Relaxed point defects in TiGeGa2Li2O8 (R3)

Each is one defect in a periodic cell, named by the atoms that it adds and removes. Nearby atoms may have rearranged, and its site needn't be the most stable one. Unless it was free, the lattice is the bulk crystal's, which may come from another functional.

One interstitial H atom (Ga12Ge6HLi12O48Ti6, charge +1), loosely relaxed in r2SCAN:
85
Lattice="7.0259 -4.0564 6.2604 -7.0259 -4.0564 6.2604 0 -8.1128 -6.2604" pbc="T T T"
O -2.179 -9.555 -4.017
O 2.351 -9.295 -3.996
Li -1.625 -10.368 -2.36
O 0.298 -10.662 -2.316
Li 2.8 -8.389 -2.322
O -2.33 -7.094 -2.348
O 2.007 -6.592 -2.324
Li -1.146 -5.537 -2.345
Ga 1.22 -10.704 -0.713
O -2.079 -9.51 -0.669
Ga -2.84 -7.814 -0.735
Ga 1.619 -5.787 -0.707
O 2.301 -9.217 -0.643
O -0.207 -5.511 -0.636
O -2.35 -12.068 0.444
O 4.625 -8.099 0.698
Ga -4.241 -12.415 0.783
O 0.113 -10.723 0.774
Ge -1.609 -10.388 0.767
Ga 5.771 -9.533 0.752
Ge 2.876 -8.346 0.782
O -2.258 -6.933 0.77
O 2.145 -6.734 0.772
Ge -1.238 -5.486 0.79
O -2.329 -4.099 0.833
Ga -1.656 -2.388 0.76
O 4.694 -11.024 0.863
O -4.85 -10.704 0.877
O 0.175 -2.592 0.889
O 6.868 -9.557 2.223
Ti 4.155 -11.924 2.346
O -2.162 -9.717 2.29
O 2.427 -9.168 2.295
O -0.299 -5.467 2.31
O 2.363 -12.205 2.411
Li 1.193 -10.691 2.372
Ti -5.389 -9.79 2.366
O -4.728 -8.108 2.413
Li -2.843 -7.83 2.352
Li 1.653 -5.816 2.365
O 2.362 -4.034 2.408
Ti 1.225 -2.632 2.368
O -0.19 -13.694 2.482
O 4.91 -5.512 2.48
O -4.628 -5.189 2.505
O -2.318 -12.234 3.746
Ge -1.237 -13.629 3.903
Ga -1.654 -10.53 3.898
Ga 2.922 -8.353 3.885
O 4.734 -8.066 3.872
Ge 5.39 -6.426 3.909
Ga -1.212 -5.543 3.895
Ge -4.183 -4.306 3.947
O 0.173 -10.69 4.002
O -2.346 -6.978 3.996
O 2.157 -6.678 4.009
O -2.395 -4.093 4.2
O -0.305 -13.585 5.416
O -2.186 -9.57 5.36
O 2.369 -9.291 5.364
O 4.908 -5.629 5.428
O -0.154 -5.532 5.387
Li 1.639 -13.896 5.489
O 2.366 -12.125 5.545
Ti 1.234 -10.706 5.484
O -4.665 -8.157 5.535
Ti -2.88 -7.893 5.483
Li -5.878 -6.679 5.494
Ti 1.659 -5.762 5.493
O -4.685 -5.111 5.451
O 2.306 -4.07 5.549
Li 4.212 -3.797 5.487
H -2.322 -4.027 5.621
O 0.325 -10.583 7.066
Li -1.634 -10.398 7.055
Li 2.802 -8.397 7.051
O -2.35 -7.113 7.057
O 2.029 -6.607 7.071
Li -1.114 -5.632 7.07
Ga 1.213 -10.681 8.677
Ga -2.835 -7.873 8.676
Ga 1.645 -5.782 8.676
O 0.127 -10.653 10.153
O -2.286 -6.939 10.159
O 2.206 -6.722 10.162

One interstitial H atom (Ga12Ge6HLi12O48Ti6, charge -1), relaxed in r2SCAN:
85
Lattice="7.0259 -4.0564 6.2604 -7.0259 -4.0564 6.2604 0 -8.1128 -6.2604" pbc="T T T"
O 2.323 -9.33 -4.033
O -0.158 -5.548 -4.037
Li -1.66 -10.55 -2.351
Li 2.818 -8.432 -2.358
Li -1.193 -5.55 -2.383
O 0.313 -10.569 -2.334
O -2.327 -7.147 -2.321
O 2.043 -6.611 -2.329
Ga 1.194 -10.686 -0.723
Ga -2.797 -7.867 -0.684
Ga 1.581 -5.838 -0.714
O -0.246 -5.64 -0.723
O -2.113 -9.587 -0.649
O 2.314 -9.212 -0.648
O -2.359 -4.081 0.573
Ga 5.785 -9.551 0.746
O 4.641 -8.109 0.705
Ge -1.235 -5.44 0.735
Ga -1.676 -2.384 0.72
Ga -4.117 -12.455 0.76
O -2.302 -12.144 0.767
O 0.118 -10.678 0.771
Ge -1.645 -10.506 0.784
Ge 2.888 -8.361 0.782
O -2.261 -6.902 0.799
O 2.162 -6.747 0.776
O 0.155 -2.504 0.836
O 4.696 -11.033 0.885
O -4.848 -10.756 0.886
O -0.233 -5.159 2.155
O -2.195 -1.475 2.228
O -2.131 -9.682 2.286
O 2.429 -9.182 2.294
Ti 1.186 -2.652 2.337
O 2.373 -12.243 2.44
Ti 4.16 -11.958 2.365
Li 1.186 -10.721 2.355
Ti -5.381 -9.831 2.351
O -4.746 -8.139 2.375
Li -2.836 -7.836 2.391
Li 1.617 -5.792 2.351
O 2.375 -4.023 2.449
O -0.134 -13.73 2.504
O 4.942 -5.476 2.452
O -4.724 -5.162 2.461
H -0.401 -7.305 3.499
O 4.699 -8.058 3.797
Ga -1.082 -5.873 3.787
O -2.242 -4.272 3.824
Ge -1.197 -13.611 3.906
O -2.291 -12.22 3.855
Ga -1.655 -10.486 3.886
Ga 2.875 -8.323 3.881
Ge 5.374 -6.426 3.875
Ge -3.988 -4.421 3.899
O 0.171 -10.759 4
O 2.211 -6.616 4.007
O -2.762 -6.85 4.066
O -2.205 -9.504 5.325
O 2.317 -9.29 5.336
O -0.262 -13.626 5.427
O 4.913 -5.597 5.382
O -0.108 -5.466 5.386
O -4.628 -5.107 5.424
Li 1.726 -13.979 5.465
Ti 1.239 -10.748 5.47
Ti -3.004 -7.856 5.511
Li -5.876 -6.604 5.47
Ti 1.667 -5.713 5.497
Li 4.214 -3.768 5.481
O 2.394 -12.147 5.552
O -4.78 -8.187 5.639
O 2.327 -4.016 5.57
O 0.31 -10.641 7.042
Li -1.646 -10.375 7.012
Li 2.783 -8.399 7.028
Li -1.127 -5.553 7.03
O -2.374 -7.076 7.062
O 2.069 -6.594 7.059
Ga 1.212 -10.696 8.661
Ga -2.833 -7.837 8.675
Ga 1.711 -5.863 8.711
O 0.106 -10.711 10.129
O 2.37 -6.797 10.148
O -2.263 -6.913 10.16

One interstitial H atom (Ga12Ge6HLi12O48Ti6, atomic moments summing to 0.6 μB), loosely relaxed in r2SCAN:
85
Lattice="7.0259 -4.0564 6.2604 -7.0259 -4.0564 6.2604 0 -8.1128 -6.2604" pbc="T T T"
O -2.176 -9.54 -4.007
O 2.336 -9.298 -3.984
O -0.153 -5.499 -4.031
Li -1.627 -10.373 -2.361
Li 2.806 -8.395 -2.326
O 2.019 -6.602 -2.321
Li -1.146 -5.528 -2.348
Ga 1.218 -10.707 -0.713
O -2.073 -9.503 -0.69
O 2.312 -9.224 -0.652
Ga -2.841 -7.813 -0.736
Ga 1.621 -5.794 -0.707
O -0.208 -5.518 -0.649
O -2.348 -12.074 0.439
O 4.629 -8.102 0.705
Ga -4.234 -12.433 0.78
O 0.123 -10.714 0.778
Ge -1.61 -10.375 0.767
Ga 5.783 -9.533 0.751
Ge 2.879 -8.356 0.78
O -2.269 -6.928 0.771
O 2.144 -6.744 0.774
Ge -1.234 -5.488 0.787
O -2.326 -4.095 0.832
Ga -1.664 -2.378 0.765
O 4.701 -11.022 0.861
O -4.86 -10.717 0.878
O 0.168 -2.588 0.888
O -2.177 -9.695 2.296
O 2.432 -9.182 2.295
O -0.285 -5.47 2.304
O 2.362 -12.2 2.405
Ti 4.152 -11.909 2.35
Li 1.185 -10.692 2.374
Ti -5.382 -9.797 2.368
O -4.729 -8.11 2.417
Li -2.847 -7.823 2.355
Li 1.658 -5.82 2.363
O 2.363 -4.039 2.408
Ti 1.22 -2.638 2.37
O -0.191 -13.688 2.468
O 4.907 -5.511 2.473
O -4.639 -5.189 2.487
O -2.319 -12.23 3.757
Ge -1.23 -13.625 3.899
O 4.675 -11.116 3.915
Ga -1.666 -10.515 3.899
Ga 2.92 -8.364 3.886
O 4.732 -8.065 3.875
Ge 5.384 -6.422 3.909
Ga -1.201 -5.544 3.895
Ge -4.187 -4.311 3.941
O 0.29 -2.563 3.946
O 0.167 -10.688 4.007
O -2.335 -6.984 3.998
O 2.163 -6.684 4.002
O -2.389 -4.096 4.194
O -0.293 -13.585 5.415
O -2.183 -9.561 5.38
O 2.358 -9.288 5.371
O 4.899 -5.622 5.428
O -0.141 -5.545 5.393
O -4.689 -5.129 5.444
Li 1.646 -13.901 5.491
O 2.362 -12.125 5.544
Ti 1.225 -10.708 5.488
O -4.671 -8.162 5.541
Ti -2.884 -7.884 5.492
Li -5.883 -6.683 5.495
Ti 1.673 -5.765 5.492
O 2.314 -4.069 5.537
Li 4.213 -3.79 5.488
H -2.319 -4.029 5.611
O 0.311 -10.6 7.068
Li -1.64 -10.402 7.056
Li 2.81 -8.398 7.051
O -2.359 -7.091 7.064
O 2.059 -6.605 7.071
Li -1.118 -5.615 7.062
Ga 1.208 -10.685 8.679
Ga -2.835 -7.867 8.677
Ga 1.647 -5.782 8.674
O 0.12 -10.659 10.154
O -2.277 -6.942 10.163
O 2.201 -6.719 10.164
